Relaxed structures from a DFT study of the aqueous cleavage of the Ge-Ge bond of Ge(GeH3)(OH)2-GeH3 (a cluster model of germanium) by HCl; 3 further explicit waters, its parts already together

They can include metastable forms and fragments. Learned potentials proposed many of the starting structures.

The reactants' complex (1 Cl, 3 Ge, 15 H and 5 O atoms, singlet), relaxed in B3LYP-D4 in a continuum of water:
24
pbc="F F F"
O 1.02 -0.154 1.257
Ge 0.7 0.626 -0.348
O -1.113 0.075 -0.703
Ge 0.502 3.062 -0.179
Ge 1.991 -0.623 -2.004
Cl -0.58 1.418 3.352
O -2.68 0.894 1.152
O -1.258 -2.472 -0.856
O 0.41 -2.816 1.234
H 0.558 0.328 1.993
H -1.213 -0.947 -0.8
H 0.824 3.649 -1.564
H -0.932 3.422 0.235
H 1.52 3.553 0.86
H 1.289 -0.479 -3.363
H 2.047 -2.095 -1.57
H 3.403 -0.02 -2.062
H -1.78 0.403 0.01
H -2.056 1.106 1.898
H -3.093 1.741 0.921
H -0.846 -2.787 -1.676
H -0.624 -2.717 -0.127
H 1.226 -3.302 1.044
H 0.685 -1.866 1.296

The products' complex (1 Cl, 3 Ge, 15 H and 5 O atoms, singlet), relaxed in B3LYP-D4 in a continuum of water:
24
pbc="F F F"
O 1.011 -0.232 -0.441
Ge -0.333 -0.28 -1.632
O -1.313 -1.7 -1.198
Ge -1.655 1.751 -1.947
Ge -0.917 1.172 2.204
Cl 0.699 -0.835 -3.539
O 1.38 -2.043 1.533
O 0.026 -3.785 -0.086
O 2.071 2.254 -0.198
H 1.426 0.667 -0.357
H 1.481 2.711 0.424
H -2.231 1.688 -3.368
H -2.759 1.749 -0.884
H -0.699 2.937 -1.779
H -1.63 -0.003 1.517
H -0.64 2.28 1.174
H -1.817 1.735 3.32
H -0.79 -2.472 -0.852
H 0.852 -1.77 2.299
H 1.252 -1.32 0.869
H 0.677 -4.204 -0.67
H 0.56 -3.257 0.56
H 2.939 2.265 0.235
H 0.409 0.691 2.815

An intermediate (1 Cl, 3 Ge, 15 H and 5 O atoms, singlet), relaxed in B3LYP-D4 in a continuum of water:
24
pbc="F F F"
O 0.079 -0.265 1.611
Ge 0.775 0.688 0.193
O -0.984 0.159 -0.852
Ge 0.196 3.061 0.165
Ge 2.191 -0.618 -1.309
Cl 2.782 1.2 1.643
O -3.143 1.193 0.366
O -1.239 -2.466 -1.179
O 0.177 -2.944 1.092
H 0.634 -0.095 2.39
H -1.105 -0.827 -0.998
H -1.066 3.317 -0.68
H -0.05 3.505 1.618
H 1.384 3.842 -0.423
H 1.384 -1.175 -2.497
H 2.798 -1.777 -0.499
H 3.315 0.296 -1.828
H -1.807 0.497 -0.402
H -3.207 0.898 1.288
H -2.965 2.146 0.427
H -0.736 -2.742 -1.96
H -0.696 -2.76 -0.402
H 1.104 -3.15 0.897
H 0.179 -1.983 1.337

An intermediate (1 Cl, 3 Ge, 15 H and 5 O atoms, singlet), relaxed in B3LYP-D4 in a continuum of water:
24
pbc="F F F"
O 0.665 2.49 -0.964
Ge 0.848 0.716 -1.253
O 1.088 0.202 0.458
Ge 2.507 -0.007 -2.898
Ge 0.49 -3.018 0.66
Cl -1.197 0.027 -1.782
O -1.393 3.093 0.745
O -2.422 -0.934 1.905
O -0.742 1.009 2.081
H 0.73 3.009 -1.784
H 0.029 0.687 1.487
H 3.867 0.469 -2.376
H 2.122 0.656 -4.225
H 2.4 -1.535 -2.953
H -1.055 -3.117 1.105
H 0.948 -4.244 1.575
H 0.277 -3.892 -0.661
H 1.056 -0.808 0.544
H -2.242 3.022 0.282
H -0.702 2.977 0.046
H -2.819 -1.192 2.753
H -1.904 -1.718 1.618
H -1.104 1.842 1.596
H -1.446 0.266 2.041

An intermediate (1 Cl, 3 Ge, 15 H and 5 O atoms, singlet), relaxed in B3LYP-D4 in a continuum of water:
24
pbc="F F F"
O 0.411 -1.561 0.288
Ge 1.085 -0.004 1.103
O -0.345 1.033 1.381
Ge 2.998 0.823 -0.183
Ge -0.684 2.352 -1.633
Cl 1.473 -0.785 3.106
O -2.556 -0.261 2.377
O 0.08 -1.296 -2.225
O -1.668 -2.531 1.281
H -0.461 -1.992 0.711
H -0.545 1.532 0.522
H 3.245 2.243 0.334
H 2.546 0.783 -1.644
H 4.154 -0.135 0.118
H -0.525 1.242 -2.788
H 0.404 3.329 -2.274
H -1.939 3.054 -2.327
H -0.137 -0.354 -2.401
H -3.356 0.093 1.959
H -1.813 0.287 2.024
H 0.902 -1.461 -2.715
H 0.284 -1.473 -0.735
H -1.463 -3.17 1.983
H -2.089 -1.747 1.737

A reactant or product on its own (1 Cl, 2 Ge, 5 H and 2 O atoms, singlet), relaxed in B3LYP-D4 in a continuum of water:
10
pbc="F F F"
O 0.294 -2.121 -0.64
Ge 0.578 -0.376 -0.332
O 0.943 0.098 -2.024
Cl 2.534 -0.286 0.734
Ge -1.125 0.886 0.892
H 0.011 -2.595 0.159
H 1.048 1.058 -2.123
H -1.263 0.212 2.262
H -0.603 2.323 1.005
H -2.416 0.8 0.068
